Relaxed structures: I4/mmm MoSi2(110) on I41/a SrZnF4(112)

6 cells of MoSi2(110) on 2 of SrZnF4(112), with [001] along [1-10]; the film is strained by +2.2% and −1.8% in the plane and +0.1% along its normal. The learned potential PET-MAD placed the film on the substrate, for up to three pairs of terminations. DFT then relaxed up to 6 Å on each side of the interface, with the rest of the substrate held and the rest of the film rigid, and the same atoms of each slab alone.

The interface (96 F, 36 Mo, 72 Si, 24 Sr and 24 Zn atoms), relaxed in r2SCAN+rVV10:
252
Lattice="0 7.6744 0 -13.8675 0 0 0 0 44.8" pbc="T T F"
F -12.381 0.562 6.902
F -5.448 0.562 6.902
F -13.2 4.002 6.857
F -6.266 4.002 6.857
F -10.025 6.045 6.949
F -3.091 6.045 6.949
F -9.704 1.636 7.337
F -2.77 1.636 7.337
Sr -7.263 1.849 7.745
Sr -0.329 1.849 7.745
Sr -10.814 3.898 7.722
Sr -3.881 3.898 7.722
Zn -10.751 7.642 7.664
Zn -3.818 7.642 7.664
Zn -7.164 5.424 8.005
Zn -0.23 5.424 8.005
F -8.439 4.032 8.268
F -1.505 4.032 8.268
F -7.782 7.189 8.445
F -0.849 7.189 8.445
F -12.282 5.677 8.613
F -5.348 5.677 8.613
F -12.186 2.374 9.063
F -5.252 2.374 9.063
F -10.573 7.492 9.609
F -3.639 7.492 9.609
F -7.893 2.141 10.11
F -0.96 2.141 10.11
F -10.315 4.119 10.186
F -3.381 4.119 10.186
F -7.492 5.351 10.537
F -0.558 5.351 10.537
Zn -11.946 1.928 10.908
Zn -5.012 1.928 10.908
Zn -8.566 3.761 10.893
Zn -1.632 3.761 10.893
Sr -8.5 7.614 10.896
Sr -1.566 7.614 10.896
Sr -11.951 5.789 10.97
Sr -5.018 5.789 10.97
F -12.988 0.327 11.215
F -6.055 0.327 11.215
F -10.236 1.596 11.711
F -3.302 1.596 11.711
F -12.618 3.528 11.749
F -5.684 3.528 11.749
F -9.893 6.078 12.227
F -2.959 6.078 12.227
F -8.439 3.515 12.82
F -1.505 3.515 12.82
F -8.096 0.322 13.336
F -1.162 0.322 13.336
F -12.648 6.066 13.298
F -5.714 6.066 13.298
F -12.291 1.609 13.835
F -5.357 1.609 13.835
Zn -13.304 0 14.122
Zn -6.371 0 14.122
Sr -9.838 1.919 14.122
Sr -2.904 1.919 14.122
Sr -13.304 3.837 14.122
Sr -6.371 3.837 14.122
Zn -9.838 5.756 14.122
Zn -2.904 5.756 14.122
F -10.851 4.147 14.408
F -3.917 4.147 14.408
F -8.112 5.434 14.907
F -1.178 5.434 14.907
F -10.494 7.365 14.945
F -3.56 7.365 14.945
F -7.769 2.241 15.423
F -0.836 2.241 15.423
F -13.249 7.352 16.017
F -6.315 7.352 16.017
F -10.524 2.228 16.494
F -3.59 2.228 16.494
F -12.906 4.159 16.532
F -5.972 4.159 16.532
F -10.167 5.446 17.031
F -3.234 5.446 17.031
Sr -11.181 0 17.318
Sr -4.247 0 17.318
Zn -7.714 1.919 17.318
Zn -0.78 1.919 17.318
Zn -11.181 3.837 17.318
Zn -4.247 3.837 17.318
Sr -7.714 5.756 17.318
Sr -0.78 5.756 17.318
F -8.727 0.31 17.604
F -1.794 0.31 17.604
F -12.922 1.596 18.103
F -5.989 1.596 18.103
F -8.371 3.528 18.141
F -1.437 3.528 18.141
F -12.58 6.078 18.619
F -5.646 6.078 18.619
F -11.125 3.515 19.212
F -4.192 3.515 19.212
F -1.856 5.929 19.513
F -10.804 0.337 19.707
F -8.476 6.021 19.656
F -3.867 0.31 19.771
F -1.141 1.603 20.06
F -8.068 1.59 20.226
Zn -9.072 7.65 20.407
Zn -2.028 7.616 20.354
Sr -5.626 1.911 20.526
Sr -9.028 3.818 20.544
Sr -2.086 3.768 20.542
Zn -12.483 5.703 20.488
Zn -5.501 5.706 20.453
Sr -12.574 1.833 20.592
F -13.527 4.098 20.672
F -6.589 4.147 20.721
F -13.806 7.063 20.974
F -6.282 7.264 21.309
F -10.868 5.277 21.387
F -3.904 5.325 21.407
F -3.651 2.341 21.823
F -10.534 2.463 22.02
F -11.794 0.083 22.294
F -9.05 7.434 22.322
F -2.226 7.606 22.336
F -13.82 2.032 22.766
F -6.426 2.184 23.008
F -1.793 3.947 23.038
F -8.518 4.285 23.016
Zn -10.448 0.827 23.436
Zn -3.295 1.295 23.378
Sr -13.845 7.321 23.431
F -13.11 4.956 23.503
Sr -10.828 4.326 23.643
Sr -7.008 7.55 23.581
Sr -3.703 5.18 23.75
F -4.549 7.556 23.766
F -6.143 5.243 24.067
Zn -0.309 3.36 24.206
F -8.837 1.532 24.33
Zn -7.25 3.472 24.296
F -11.747 1.988 24.472
F -10.707 6.647 24.549
F -3.889 2.731 24.579
F -1.658 1.153 24.679
F -1.689 6.155 24.676
Si -1.554 1.274 26.477
Mo -13.02 2.57 26.698
Mo -8.414 2.572 26.748
Si -1.452 3.74 26.688
Si -6.124 3.77 26.736
Si -13.055 5.189 26.729
Si -8.436 5.198 26.716
Si -6.095 1.285 26.783
Mo -3.83 2.569 26.797
Si -10.71 3.833 26.8
Mo -1.521 6.344 26.822
Mo -10.752 6.478 26.773
Si -8.389 7.636 26.811
Si -3.815 7.621 26.807
Si -13.134 7.653 26.797
Si -10.711 1.326 26.875
Si -3.855 5.151 26.91
Mo -6.119 6.374 26.871
Si -13.053 3.822 28.948
Si -13.068 1.321 28.961
Si -8.422 1.313 29
Si -3.798 1.295 28.991
Mo -10.733 2.58 29.035
Mo -6.122 2.557 29.023
Mo -1.493 2.556 28.995
Si -8.423 3.832 28.969
Si -3.804 3.809 29.016
Si -6.126 5.129 29.02
Si -1.49 5.12 28.996
Si -10.745 5.152 28.985
Mo -13.048 6.407 29.011
Mo -8.446 6.404 29.03
Si -10.749 7.667 29.025
Si -6.113 7.657 29.019
Si -1.503 7.664 28.981
Mo -3.799 6.4 29.066
Si -10.745 1.295 31.28
Si -6.119 1.291 31.278
Si -1.491 1.29 31.263
Mo -13.051 2.562 31.264
Mo -8.43 2.562 31.272
Mo -3.807 2.557 31.278
Si -10.744 3.832 31.278
Si -6.118 3.826 31.282
Si -1.493 3.819 31.255
Si -13.055 5.125 31.276
Si -8.434 5.125 31.282
Si -3.801 5.123 31.29
Mo -10.744 6.398 31.273
Mo -6.123 6.395 31.274
Mo -1.49 6.396 31.27
Si -13.056 7.669 31.271
Si -8.435 7.669 31.282
Si -3.802 7.669 31.294
Si -13.048 1.287 33.536
Si -8.426 1.287 33.536
Si -3.803 1.287 33.536
Mo -10.74 2.556 33.536
Mo -6.118 2.556 33.536
Mo -1.495 2.556 33.536
Si -13.057 3.828 33.536
Si -8.435 3.828 33.536
Si -3.812 3.828 33.536
Si -10.737 5.125 33.536
Si -6.115 5.125 33.536
Si -1.492 5.125 33.536
Mo -13.051 6.393 33.536
Mo -8.429 6.393 33.536
Mo -3.806 6.393 33.536
Si -10.746 7.665 33.536
Si -6.124 7.665 33.536
Si -1.501 7.665 33.536
Si -10.74 1.287 35.806
Si -6.118 1.287 35.806
Si -1.496 1.287 35.806
Mo -13.051 2.555 35.765
Mo -8.429 2.555 35.765
Mo -3.806 2.555 35.765
Si -10.742 3.828 35.804
Si -6.119 3.828 35.804
Si -1.496 3.828 35.804
Si -13.052 5.124 35.806
Si -8.429 5.124 35.806
Si -3.807 5.124 35.806
Mo -10.74 6.393 35.765
Mo -6.118 6.393 35.765
Mo -1.495 6.393 35.765
Si -13.053 7.665 35.804
Si -8.43 7.665 35.804
Si -3.808 7.665 35.804
Si -13.048 1.315 38.037
Si -8.426 1.315 38.037
Si -3.803 1.315 38.037
Mo -10.734 2.556 37.955
Mo -6.112 2.556 37.955
Mo -1.489 2.556 37.955
Si -13.048 3.801 38.036
Si -8.425 3.801 38.036
Si -3.803 3.801 38.036
Si -10.737 5.152 38.037
Si -6.115 5.152 38.037
Si -1.492 5.152 38.037
Mo -13.046 6.394 37.955
Mo -8.423 6.394 37.955
Mo -3.801 6.394 37.955
Si -10.737 7.638 38.036
Si -6.114 7.638 38.036
Si -1.492 7.638 38.036

The strained slab of I4/mmm MoSi2(110) alone (36 Mo and 72 Si atoms), relaxed in r2SCAN+rVV10:
108
Lattice="0 7.6744 0 -13.8675 0 0 0 0 25.6" pbc="T T F"
Si -10.736 1.204 7.141
Si -6.113 1.204 7.141
Si -1.491 1.204 7.142
Si -10.735 3.667 7.141
Si -6.113 3.667 7.141
Si -1.49 3.667 7.141
Si -13.047 5.041 7.142
Si -8.424 5.041 7.141
Si -3.802 5.041 7.141
Si -13.047 7.504 7.142
Si -8.424 7.504 7.141
Si -3.802 7.504 7.142
Mo -13.047 2.435 7.223
Mo -8.424 2.435 7.223
Mo -3.801 2.435 7.223
Mo -10.736 6.273 7.223
Mo -6.113 6.273 7.223
Mo -1.49 6.273 7.223
Si -13.046 1.174 9.382
Si -8.423 1.174 9.382
Si -3.801 1.174 9.382
Mo -10.735 2.435 9.424
Mo -6.113 2.435 9.424
Mo -1.49 2.435 9.424
Si -13.046 3.696 9.382
Si -8.423 3.696 9.382
Si -3.801 3.696 9.382
Si -10.735 5.011 9.382
Si -6.112 5.011 9.382
Si -1.49 5.011 9.382
Mo -13.046 6.272 9.424
Mo -8.424 6.272 9.424
Mo -3.801 6.272 9.424
Si -10.735 7.533 9.382
Si -6.112 7.533 9.382
Si -1.49 7.533 9.382
Si -10.735 1.164 11.664
Si -6.112 1.164 11.664
Si -1.49 1.164 11.664
Mo -13.046 2.435 11.667
Mo -8.424 2.435 11.667
Mo -3.801 2.435 11.667
Si -10.735 3.706 11.664
Si -6.113 3.706 11.664
Si -1.49 3.706 11.664
Si -13.046 5.001 11.664
Si -8.423 5.001 11.664
Si -3.801 5.001 11.664
Mo -10.735 6.272 11.667
Mo -6.112 6.272 11.667
Mo -1.49 6.272 11.667
Si -13.046 7.543 11.664
Si -8.424 7.543 11.664
Si -3.801 7.543 11.664
Si -13.043 1.166 13.924
Si -8.421 1.166 13.924
Si -3.798 1.166 13.924
Mo -10.735 2.434 13.923
Mo -6.113 2.434 13.923
Mo -1.49 2.434 13.923
Si -13.052 3.706 13.924
Si -8.43 3.706 13.924
Si -3.807 3.706 13.924
Si -10.732 5.003 13.924
Si -6.11 5.003 13.924
Si -1.487 5.003 13.924
Mo -13.046 6.271 13.923
Mo -8.424 6.271 13.923
Mo -3.801 6.271 13.923
Si -10.741 7.543 13.924
Si -6.119 7.543 13.924
Si -1.496 7.543 13.924
Si -10.736 1.165 16.193
Si -6.113 1.165 16.193
Si -1.49 1.165 16.193
Mo -13.046 2.434 16.153
Mo -8.424 2.434 16.153
Mo -3.801 2.434 16.153
Si -10.736 3.706 16.192
Si -6.114 3.706 16.192
Si -1.491 3.706 16.192
Si -13.047 5.002 16.193
Si -8.424 5.002 16.193
Si -3.802 5.002 16.193
Mo -10.735 6.271 16.153
Mo -6.113 6.271 16.153
Mo -1.49 6.271 16.153
Si -13.048 7.544 16.192
Si -8.425 7.544 16.192
Si -3.803 7.544 16.192
Mo -10.729 2.435 18.342
Mo -6.107 2.435 18.342
Mo -1.484 2.435 18.342
Mo -13.041 6.272 18.342
Mo -8.418 6.272 18.342
Mo -3.796 6.272 18.342
Si -13.043 1.193 18.424
Si -8.421 1.193 18.424
Si -3.798 1.193 18.424
Si -13.043 3.679 18.424
Si -8.42 3.679 18.424
Si -3.798 3.679 18.424
Si -10.732 5.03 18.424
Si -6.11 5.03 18.424
Si -1.487 5.03 18.424
Si -10.732 7.517 18.424
Si -6.109 7.517 18.424
Si -1.487 7.517 18.424
